Relaxed structures from a DFT study of these cases:
- an In vacancy near the interface of amorphous HfO2 on amorphous In3GaZn2O8
- an In vacancy with added H near the interface of amorphous HfO2 on amorphous In3GaZn2O8

They can include metastable forms and reference structures, such as a clean host or a free molecule. Learned potentials proposed many of the starting structures, and made any amorphous part.

A periodic cell (Ga10Hf40In29O160Zn20, net moment 1 μB), relaxed in r2SCAN:
259
Lattice="11 0 0 0 11 0 0 0 26.6804" pbc="T T T"
In 1.725 9.235 0.247
O 4.352 5.732 0.328
O 5.059 0.017 0.509
O 3.474 8.252 0.727
Ga 0.841 4.073 0.75
O 10.516 5.39 0.925
In 9.629 1.819 0.97
Zn 5.085 1.88 1.085
O 0.403 7.787 1.136
O 7.008 5.278 1.437
Zn 6.902 7.359 1.406
O 7.402 9.652 1.479
O 8.847 7.332 1.576
In 9.598 9.391 1.793
In 1.917 0.957 1.916
O 0.595 2.599 1.926
In 4.883 9.501 1.942
O 0.691 10.233 1.873
O 1.947 5.048 1.986
In 3.663 6.502 2.109
Zn 7.214 0.41 2.28
In 8.893 5.254 2.349
O 3.58 2.174 2.417
Ga 0.738 6.451 2.412
O 9.218 0.402 2.516
O 6.43 2.261 2.537
Zn 5.94 4.106 2.491
O 9.146 3.187 2.786
O 5.399 7.606 2.768
O 3.139 10.423 2.887
Zn 3.028 3.803 3.312
O 2.121 7.348 3.298
O 4.605 5.023 3.477
In 1.522 9.268 3.639
O 5.79 10.692 3.558
O 10.515 5.92 3.674
Zn 4.244 0.851 3.821
O 10.248 9.076 3.87
Zn 7.768 2.378 3.998
In 0.006 3.364 3.999
O 7.898 5.633 4.231
O 0.643 1.271 4.302
In 9.939 0.077 4.577
In 5.774 6.583 4.66
In 9.268 7.37 4.702
O 1.862 3.983 4.809
O 8.015 0.659 5.029
O 7.301 8.077 4.982
In 6.634 9.942 5.351
O 3.507 1.382 5.473
O 9.803 3.672 5.647
O 7.064 3.059 5.704
O 3.826 6.933 5.698
O 1.861 9.465 5.668
Ga 8.096 4.625 5.821
In 1.54 1.085 6.213
In 2.609 5.277 6.261
O 6.288 5.428 6.309
O 4.722 9.736 6.344
Ga 3.306 8.529 6.439
O 10.056 7.926 6.55
O 10.666 10.971 6.596
Ga 4.264 0.46 6.891
Zn 5.458 3.615 6.854
In 7.596 1.43 7.056
Zn 0.489 9.143 7.108
O 7.315 10.377 7.29
O 8.819 5.362 7.405
O 5.526 1.647 7.467
O 3.809 4.267 7.592
O 1.046 5.502 7.578
In 10.554 3.983 7.681
O 2.731 0.317 7.881
O 0.837 2.262 7.875
Ga 9.214 7.089 7.912
O 9.072 2.372 8.112
Zn 6.543 6.076 8.078
O 2.463 8.25 8.075
In 10.332 0.636 8.582
O 7.599 7.561 8.665
O 6.349 4.303 8.919
O 4.984 7.146 8.904
Zn 1.433 6.778 8.975
O 0.471 9.77 9.044
In 6.871 9.489 9.1
Zn 2.119 2.026 9.298
O 10.397 7.161 9.346
Zn 5.396 1.224 9.479
In 2.701 9.858 9.522
In 4.387 4.401 9.632
O 4.886 10.344 9.613
O 7.235 1.446 9.746
O 8.88 10.116 9.715
In 8.027 3.47 9.825
O 10.02 4.33 9.805
O 3.996 2.421 9.877
O 4.288 6.566 9.87
Ga 10.231 8.913 10.227
O 10.375 1.21 10.548
O 2.255 0.594 10.673
Ga 9.82 5.968 10.834
O 1.632 6.764 10.876
O 1.652 3.184 11.028
In 8.415 0.647 11.244
O 7.986 5.366 11.235
O 6.511 9.06 11.154
O 9.189 7.75 11.431
O 3.237 9.229 11.566
Ga 4.956 9.977 11.631
In 10.645 3.042 11.651
In 7.137 7.193 11.691
Zn 0.744 0.307 11.794
O 8.527 2.75 11.83
In 3.508 1.946 11.9
O 3.998 4.251 11.892
O 0.091 9.47 11.891
In 1.965 5.01 11.979
O 5.371 0.812 12.207
O 10.74 5.193 12.268
In 1.693 8.155 12.578
O 5.349 6.819 12.684
Zn 8.073 4.251 12.968
O 8.173 10.643 13.018
O 10.851 1.429 13.125
Ga 4.915 5.146 13.217
In 9.402 8.875 13.235
O 2.629 1.033 13.558
O 2.243 6.368 13.581
O 6.323 4.067 13.695
O 5.156 9.797 13.668
O 1.206 3.863 13.88
O 10.832 7.551 13.926
O 7.758 7.7 13.908
Zn 5.845 8.024 14.142
Hf 6.322 0.384 14.194
Zn 3.312 10.356 14.316
Hf 0.114 5.635 14.419
O 9.189 4.721 14.46
Zn 9.757 0.736 14.672
Hf 1.182 2.04 14.67
O 2.3 8.717 14.694
O 4.317 5.259 14.993
O 5.212 1.903 15.054
O 0.433 10.89 15.349
O 8.04 0.443 15.362
Hf 3.108 6.927 15.437
Zn 8.315 6.673 15.467
O 10.404 2.434 15.627
Hf 5.825 3.89 15.705
O 4.883 7.924 15.767
O 1.547 5.754 16.026
O 5.82 10.734 16.149
O 2.45 2.393 16.216
O 7.502 2.812 16.341
O 6.96 5.452 16.326
O 10.054 5.996 16.284
O 3.08 10.753 16.275
Hf 9.259 3.902 16.416
Hf 1.357 9.72 16.632
Hf 4.327 1.222 16.824
O 7.646 7.948 16.978
Hf 5.81 8.945 17.233
Hf 7.779 0.936 17.298
O 4.699 3.388 17.297
O 2.49 7.821 17.347
O 10.803 8.307 17.377
O 0.087 4.079 17.626
O 9.458 10.684 17.633
Hf 0.629 6.436 17.723
Hf 1.972 3.325 17.901
O 8.6 4.642 18.21
O 5.937 1.271 18.293
O 9.213 2.06 18.264
Hf 7.064 6.02 18.306
Hf 9.027 8.805 18.303
O 1.276 10.664 18.449
O 5.311 7.398 18.462
O 4.47 9.911 18.535
O 7.216 10.021 18.526
O 3.35 1.907 18.659
O 2.171 5.144 18.783
O 0.88 2.117 19.126
Hf 10.468 0.543 19.217
O 5.964 4.819 19.312
Hf 5.223 3.004 19.412
Hf 10.012 3.657 19.444
Hf 3.572 8.145 19.355
O 10.653 5.851 19.528
O 8.331 7.184 19.459
O 1.445 7.692 19.747
O 9.995 9.477 19.98
Hf 5.901 10.714 20.043
Hf 2.487 0.663 20.054
O 6.802 2.429 20.492
O 4.498 1.039 20.711
O 9.805 1.917 20.711
O 8.685 4.498 20.74
Hf 1.502 5.756 20.669
O 3.6 6.601 20.678
O 2.702 9.687 20.718
O 5.092 9.061 20.928
O 0.63 0.167 20.993
O 4.282 3.694 21.129
O 0.455 3.972 21.054
Hf 9.268 6.347 21.133
Hf 0.684 9.063 21.187
O 7.334 10.682 21.395
O 2.286 1.914 21.695
O 0.073 6.967 21.901
Hf 7.46 3.466 21.989
Hf 0.304 2.123 22.07
O 8.006 7.618 22.083
Hf 4.389 5.49 22.208
O 6.402 5.199 22.382
Hf 4.13 2.145 22.63
O 2.247 5.619 22.555
Hf 3.895 9.126 22.578
Hf 8.191 9.529 22.665
O 1.947 8.553 22.818
O 10.205 9.4 22.794
O 4.184 0.026 23.106
O 8.852 5.375 23.091
O 6.17 2.348 23.255
O 8.873 2.608 23.277
O 4.79 7.363 23.283
O 4.029 4.05 23.62
O 0.599 0.658 23.72
O 0.417 3.234 23.812
Hf 7.255 6.584 23.802
Hf 1.338 6.86 23.83
O 7.267 8.643 24.272
O 8.606 10.917 24.262
O 3.2 1.833 24.544
Hf 9.715 4.199 24.539
Hf 7.512 1.706 24.683
Hf 10.498 10.245 24.689
O 6.129 0.18 24.919
O 10.925 5.896 24.917
O 3.732 9.197 24.863
O 5.756 5.785 24.998
O 2.794 6.3 25.065
Hf 4.122 0.12 25.246
O 0.572 8.494 25.24
Hf 1.162 1.895 25.256
O 8.043 3.506 25.499
O 8.395 6.27 25.503
Hf 3.863 4.304 25.592
Hf 4.481 7.375 25.582
Hf 7.278 9.889 26.076
O 10.835 0.57 26.196
O 10.599 3.124 26.211
O 9.284 9.149 26.227
O 5.3 3.129 26.334
O 2.175 3.493 26.289
Zn 6.756 4.681 26.309
Hf 10.024 7.105 26.363
O 2.379 0.303 26.491
O 6.032 8.287 26.567
O 7.926 0.958 26.651

A periodic cell (Ga10Hf40In29O160Zn20, charge -2, net moment 1 μB), relaxed in r2SCAN:
259
Lattice="11 0 0 0 11 0 0 0 26.6804" pbc="T T T"
O 4.34 5.736 0.322
In 1.715 9.247 0.255
O 5.056 0.011 0.503
Ga 0.826 4.083 0.744
O 3.463 8.255 0.714
O 10.492 5.392 0.917
In 9.608 1.834 0.964
Zn 5.073 1.872 1.09
O 0.388 7.787 1.125
O 6.998 5.284 1.427
Zn 6.886 7.367 1.408
O 7.393 9.665 1.474
O 8.831 7.336 1.563
In 9.58 9.388 1.794
O 0.568 2.611 1.912
In 4.862 9.501 1.942
O 0.669 10.228 1.869
In 1.87 0.961 1.966
O 1.928 5.056 1.975
In 3.644 6.499 2.103
Zn 7.207 0.409 2.325
O 3.56 2.164 2.407
In 8.873 5.262 2.355
Ga 0.717 6.454 2.407
O 9.21 0.406 2.497
O 6.421 2.265 2.532
Zn 5.93 4.108 2.477
O 5.375 7.601 2.742
O 9.122 3.191 2.769
O 3.111 10.41 2.885
Zn 3.018 3.793 3.309
O 2.1 7.355 3.272
O 4.588 5.016 3.451
O 5.763 10.692 3.544
O 10.488 5.935 3.668
In 1.493 9.265 3.652
Zn 4.22 0.841 3.822
O 10.226 9.079 3.866
Zn 7.744 2.43 4.019
In 10.974 3.365 4.004
O 7.866 5.611 4.235
O 0.654 1.262 4.253
In 9.912 0.103 4.549
In 5.753 6.584 4.657
In 9.229 7.367 4.709
O 1.831 3.971 4.777
O 7.271 8.104 4.846
O 7.976 0.678 4.989
In 6.617 9.939 5.35
O 3.46 1.359 5.455
O 9.749 3.637 5.637
O 3.807 6.921 5.616
O 7.014 3.079 5.718
O 1.81 9.381 5.679
Ga 8.04 4.647 5.873
In 1.504 1.134 6.224
In 2.586 5.277 6.242
O 6.295 5.519 6.35
O 4.694 9.716 6.274
Ga 3.295 8.488 6.432
O 10.632 0.031 6.531
O 9.888 7.989 6.563
Ga 4.204 0.411 6.871
Zn 5.462 3.574 6.935
In 7.566 1.417 7.048
Zn 0.373 9.159 7.024
O 7.366 10.342 7.256
O 5.498 1.541 7.444
O 8.827 5.362 7.403
O 0.948 5.598 7.417
O 3.791 4.248 7.514
In 10.552 4.011 7.679
O 2.688 0.284 7.869
O 0.835 2.287 7.891
Ga 9.109 7.098 7.945
O 9.049 2.339 8.104
O 2.624 8.147 8.091
Zn 6.283 6.091 8.152
In 10.306 0.607 8.574
O 7.498 7.59 8.717
O 6.323 4.05 8.766
O 0.456 9.805 8.88
Zn 1.45 6.739 8.999
In 6.978 9.665 9.171
Zn 2.146 1.966 9.306
O 10.391 7.057 9.278
Zn 5.325 1.23 9.47
In 4.27 4.552 9.615
In 2.613 9.723 9.551
O 7.21 1.162 9.681
O 5.202 6.412 9.702
O 9.019 10.065 9.741
O 4.799 10.293 9.706
In 7.979 3.407 9.769
O 9.992 4.291 9.788
O 3.984 2.484 9.873
O 2.352 5.408 10.067
Ga 10.47 8.821 10.252
O 10.408 1.255 10.518
O 1.407 8.035 10.587
O 2.284 0.494 10.666
Ga 9.735 5.963 10.8
In 6.746 7.031 10.991
O 1.66 3.019 11.148
In 8.496 0.613 11.233
O 7.947 5.314 11.168
O 6.573 9.098 11.206
O 9.14 7.711 11.318
In 10.61 3.095 11.587
Ga 5.015 10.023 11.687
Zn 0.764 0.398 11.809
O 8.479 2.738 11.76
In 3.568 1.937 11.909
O 10.919 9.656 12.016
O 4.059 4.123 12.051
In 2.067 4.898 12.072
O 5.41 0.847 12.246
O 10.856 5.272 12.159
O 3.311 9.454 12.186
O 5.524 6.756 12.692
In 1.563 8.322 12.7
Zn 8.074 4.29 12.913
O 8.17 10.756 13.047
O 10.842 1.535 13.122
In 9.222 8.816 13.09
Ga 5.015 5.118 13.237
O 2.282 6.464 13.477
O 2.634 1.087 13.573
O 6.405 4.034 13.771
O 10.797 7.569 13.849
O 5.346 9.838 13.782
O 1.236 3.933 13.917
Zn 5.948 8.009 14.07
Zn 3.358 10.308 14.132
Hf 6.404 0.431 14.208
O 7.832 7.918 14.248
O 9.248 4.711 14.398
Hf 0.113 5.681 14.372
Zn 9.779 0.747 14.613
Hf 1.203 2.073 14.664
O 2.227 8.728 14.816
O 4.349 5.277 14.997
O 5.224 1.932 15.102
O 8.111 0.46 15.402
Hf 3.146 6.95 15.405
O 0.481 10.977 15.362
O 10.417 2.46 15.634
Zn 8.38 6.731 15.564
Hf 5.843 3.902 15.743
O 4.912 7.952 15.735
O 1.558 5.824 15.981
O 2.459 2.4 16.231
O 3.151 10.745 16.218
O 5.92 10.803 16.243
O 10.08 5.996 16.271
O 7.521 2.827 16.382
Hf 9.282 3.917 16.385
O 7.002 5.46 16.351
Hf 1.409 9.765 16.579
Hf 4.356 1.213 16.826
O 7.647 7.932 17.096
Hf 5.832 8.954 17.21
Hf 7.796 0.929 17.311
O 4.687 3.419 17.337
O 2.552 7.799 17.389
O 10.834 8.314 17.385
O 0.13 4.099 17.619
Hf 0.664 6.449 17.706
O 9.493 10.685 17.654
Hf 2.015 3.331 17.909
O 8.642 4.657 18.211
O 5.956 1.296 18.336
O 9.249 2.061 18.284
Hf 7.099 6.034 18.325
Hf 9.063 8.817 18.328
O 5.326 7.409 18.465
O 4.493 9.916 18.549
O 1.326 10.682 18.458
O 7.251 10.037 18.558
O 3.371 1.905 18.674
O 2.198 5.165 18.783
O 0.906 2.138 19.137
Hf 10.507 0.555 19.215
O 5.992 4.832 19.334
Hf 3.58 8.144 19.31
Hf 5.239 3.017 19.417
Hf 10.043 3.663 19.427
O 10.681 5.86 19.532
O 8.366 7.186 19.498
O 1.451 7.705 19.762
O 10.018 9.489 20.007
Hf 5.938 10.734 20.049
Hf 2.518 0.657 20.055
O 6.817 2.451 20.516
O 4.522 1.052 20.731
O 9.838 1.921 20.721
O 8.718 4.494 20.743
Hf 1.52 5.769 20.661
O 3.615 6.624 20.68
O 2.74 9.683 20.726
O 0.665 0.172 21.002
O 5.155 9.096 20.97
O 4.28 3.708 21.13
O 0.479 3.986 21.061
Hf 9.294 6.343 21.138
Hf 0.71 9.072 21.193
O 7.377 10.723 21.403
O 2.307 1.922 21.699
O 0.088 6.974 21.917
Hf 7.479 3.49 21.997
Hf 0.331 2.135 22.066
O 8.032 7.62 22.096
Hf 4.393 5.502 22.198
O 6.405 5.217 22.378
Hf 4.142 2.156 22.63
O 2.26 5.633 22.554
Hf 3.92 9.137 22.568
Hf 8.206 9.537 22.658
O 1.963 8.561 22.826
O 10.219 9.409 22.803
O 4.177 0.038 23.114
O 8.842 5.368 23.096
O 6.178 2.369 23.263
O 8.882 2.613 23.285
O 4.805 7.367 23.29
O 4.035 4.061 23.618
O 0.609 0.665 23.729
O 0.425 3.241 23.814
Hf 7.248 6.6 23.798
Hf 1.339 6.872 23.823
O 7.262 8.662 24.264
O 8.608 10.924 24.259
Hf 9.72 4.2 24.537
O 3.205 1.85 24.554
Hf 7.516 1.712 24.677
Hf 10.498 10.254 24.692
O 6.124 0.193 24.915
O 10.921 5.905 24.911
O 3.741 9.204 24.861
O 5.754 5.785 25
O 2.791 6.305 25.06
Hf 4.115 0.127 25.248
O 0.57 8.504 25.241
Hf 1.164 1.898 25.267
O 8.044 3.513 25.501
O 8.385 6.287 25.495
Hf 3.858 4.307 25.587
Hf 4.477 7.379 25.579
Hf 7.268 9.901 26.075
O 10.826 0.58 26.199
O 10.592 3.128 26.203
O 9.276 9.156 26.222
O 5.29 3.135 26.347
O 2.163 3.511 26.284
Zn 6.75 4.683 26.303
Hf 10.014 7.113 26.356
O 2.371 0.312 26.496
O 7.92 0.967 26.638
O 6.03 8.291 26.557

A periodic cell (Ga10Hf40In29O160Zn20, charge +1, net moment 2 μB), relaxed in r2SCAN:
259
Lattice="11 0 0 0 11 0 0 0 26.6804" pbc="T T T"
In 1.716 9.244 0.244
O 4.341 5.74 0.336
O 5.041 0.032 0.522
O 3.463 8.262 0.739
Ga 0.839 4.078 0.753
O 10.518 5.399 0.933
In 9.632 1.826 0.964
Zn 5.05 1.898 1.081
O 0.395 7.798 1.144
O 6.997 5.295 1.435
Zn 6.896 7.378 1.411
O 7.398 9.646 1.475
O 8.843 7.337 1.595
In 9.59 9.401 1.787
In 1.91 0.966 1.917
O 0.585 2.609 1.933
In 4.867 9.512 1.949
O 0.683 10.245 1.878
O 1.939 5.049 2.003
In 3.652 6.513 2.114
Zn 7.195 0.434 2.201
In 8.879 5.256 2.34
O 3.566 2.185 2.429
Ga 0.724 6.453 2.412
O 9.204 0.415 2.508
O 6.414 2.28 2.515
Zn 5.916 4.123 2.473
O 9.14 3.199 2.803
O 5.389 7.619 2.779
O 3.128 10.436 2.911
Zn 3.017 3.814 3.321
O 2.105 7.345 3.315
O 4.596 5.033 3.489
O 5.791 10.717 3.542
In 1.51 9.269 3.632
O 10.504 5.912 3.681
Zn 4.242 0.867 3.827
O 10.237 9.091 3.874
Zn 7.739 2.363 3.966
In 0.001 3.397 3.999
O 7.879 5.645 4.235
O 0.639 1.303 4.307
In 9.936 0.105 4.551
In 5.763 6.585 4.664
In 9.25 7.382 4.679
O 1.866 3.979 4.841
O 8.011 0.668 5.02
O 7.285 8.072 5.021
In 6.63 9.953 5.326
O 3.522 1.424 5.487
O 7.048 3.064 5.681
O 9.805 3.702 5.667
O 3.821 6.944 5.704
O 1.842 9.468 5.672
Ga 8.098 4.612 5.788
In 1.541 1.119 6.205
In 2.595 5.306 6.264
O 6.239 5.405 6.325
O 4.716 9.762 6.325
Ga 3.301 8.554 6.419
O 10.047 7.929 6.535
O 10.652 0.006 6.586
Zn 5.416 3.619 6.836
Ga 4.271 0.481 6.897
In 7.597 1.446 7.022
Zn 0.444 9.184 7.062
O 7.312 10.397 7.276
O 8.757 5.385 7.412
O 5.526 1.684 7.483
O 1.009 5.516 7.552
In 10.542 3.981 7.691
O 3.813 4.364 7.675
O 2.728 0.327 7.874
O 0.833 2.271 7.882
Ga 9.233 7.112 7.912
O 9.052 2.377 8.116
Zn 6.759 5.969 8.058
O 2.546 8.22 8.091
In 10.327 0.639 8.58
O 7.59 7.558 8.671
Zn 1.427 6.777 8.944
O 4.843 7.312 8.914
O 6.355 4.327 9.004
O 0.484 9.745 9.003
In 6.929 9.523 9.097
Zn 2.101 1.99 9.306
O 10.414 7.146 9.349
Zn 5.425 1.179 9.491
In 2.704 9.854 9.501
O 4.904 10.304 9.578
In 4.403 4.308 9.671
O 8.921 10.114 9.713
O 7.254 1.41 9.782
O 10.019 4.321 9.801
O 3.996 2.34 9.883
In 8.044 3.429 9.858
O 4.493 6.756 9.949
Ga 10.264 8.903 10.224
O 10.396 1.215 10.546
O 2.239 0.551 10.673
Ga 9.807 5.951 10.831
O 1.788 6.738 10.818
O 1.684 3.146 11.045
O 6.532 9.044 11.13
In 8.457 0.632 11.277
O 7.996 5.36 11.254
O 9.216 7.746 11.429
O 3.28 9.181 11.517
Ga 4.981 9.951 11.631
In 10.671 3.031 11.695
In 7.18 7.201 11.736
Zn 0.742 0.284 11.814
O 4.043 4.318 11.8
In 3.494 1.87 11.897
O 8.552 2.737 11.85
O 0.136 9.435 11.872
In 1.978 4.99 11.966
O 5.369 0.788 12.192
O 10.779 5.203 12.236
In 1.74 8.131 12.563
O 5.36 6.839 12.675
Zn 8.072 4.236 12.983
O 8.203 10.609 13.03
O 10.837 1.393 13.132
Ga 4.935 5.162 13.198
In 9.443 8.861 13.248
O 2.618 0.991 13.558
O 2.248 6.334 13.563
O 6.312 4.05 13.672
O 5.17 9.78 13.658
O 1.187 3.82 13.853
O 10.859 7.533 13.919
O 7.777 7.689 13.91
Hf 6.319 0.375 14.212
Zn 5.863 8.018 14.163
Zn 3.332 10.334 14.339
O 9.22 4.687 14.445
Hf 0.129 5.616 14.414
Zn 9.752 0.7 14.699
Hf 1.174 2.004 14.685
O 2.33 8.69 14.652
O 5.205 1.894 15.046
O 4.317 5.25 14.961
O 0.432 10.857 15.342
O 8.026 0.428 15.371
Hf 3.109 6.919 15.431
Zn 8.326 6.679 15.487
O 10.405 2.404 15.638
Hf 5.822 3.883 15.699
O 4.885 7.906 15.771
O 1.552 5.734 16.016
O 5.793 10.72 16.138
O 2.448 2.388 16.211
O 7.501 2.807 16.327
O 6.957 5.449 16.311
O 10.057 5.988 16.267
O 3.066 10.744 16.277
Hf 9.263 3.89 16.413
Hf 1.351 9.706 16.661
Hf 4.317 1.217 16.825
O 7.643 7.946 16.979
Hf 5.803 8.94 17.241
Hf 7.778 0.94 17.309
O 4.696 3.384 17.285
O 2.469 7.822 17.321
O 10.789 8.299 17.38
O 0.083 4.077 17.619
O 9.454 10.687 17.638
Hf 0.626 6.429 17.717
Hf 1.968 3.325 17.898
O 8.6 4.646 18.197
O 5.931 1.27 18.288
O 9.205 2.067 18.264
Hf 7.062 6.016 18.3
Hf 9.02 8.806 18.312
O 5.304 7.395 18.463
O 4.463 9.912 18.532
O 7.208 10.022 18.522
O 1.266 10.66 18.453
O 3.346 1.907 18.655
O 2.166 5.144 18.776
O 0.875 2.118 19.123
Hf 10.46 0.548 19.225
O 5.96 4.814 19.301
Hf 5.219 3.003 19.414
Hf 10.008 3.664 19.445
Hf 3.578 8.148 19.378
O 10.651 5.855 19.521
O 8.321 7.182 19.458
O 1.452 7.697 19.745
O 9.989 9.478 19.984
Hf 5.89 10.713 20.044
Hf 2.481 0.67 20.061
O 6.797 2.426 20.49
O 4.491 1.039 20.711
O 9.798 1.925 20.712
O 8.675 4.503 20.733
Hf 1.5 5.76 20.668
O 3.599 6.592 20.679
O 2.695 9.696 20.726
O 5.074 9.054 20.921
O 0.622 0.173 20.995
O 4.284 3.694 21.131
O 0.449 3.977 21.051
Hf 9.262 6.349 21.133
Hf 0.68 9.065 21.189
O 7.321 10.675 21.393
O 2.28 1.919 21.698
O 0.071 6.972 21.895
Hf 7.457 3.464 21.987
Hf 0.298 2.128 22.073
O 8.001 7.619 22.084
Hf 4.385 5.489 22.216
O 6.398 5.197 22.385
Hf 4.127 2.146 22.635
O 2.241 5.62 22.555
Hf 3.886 9.13 22.587
Hf 8.187 9.53 22.666
O 1.941 8.555 22.822
O 10.2 9.404 22.795
O 4.184 0.028 23.11
O 8.849 5.377 23.091
O 6.167 2.348 23.258
O 8.867 2.611 23.281
O 4.782 7.368 23.286
O 4.021 4.049 23.623
O 0.594 0.663 23.721
O 0.413 3.239 23.814
Hf 7.251 6.583 23.803
Hf 1.333 6.86 23.831
O 7.264 8.642 24.272
O 8.597 10.918 24.268
O 3.193 1.833 24.546
Hf 9.71 4.202 24.54
Hf 7.504 1.71 24.688
Hf 10.494 10.249 24.687
O 6.123 0.181 24.93
O 10.92 5.899 24.92
O 3.719 9.201 24.869
O 5.747 5.79 25
O 2.787 6.302 25.067
O 0.565 8.496 25.243
Hf 4.116 0.124 25.251
Hf 1.158 1.9 25.256
O 8.043 3.505 25.508
O 8.391 6.271 25.508
Hf 3.856 4.313 25.594
Hf 4.473 7.379 25.586
Hf 7.276 9.88 26.068
O 10.827 0.576 26.196
O 10.598 3.134 26.214
O 9.281 9.149 26.228
O 5.296 3.14 26.333
O 2.174 3.494 26.297
Zn 6.754 4.689 26.307
Hf 10.022 7.109 26.364
O 2.371 0.309 26.498
O 6.022 8.293 26.566
O 7.914 0.958 26.668
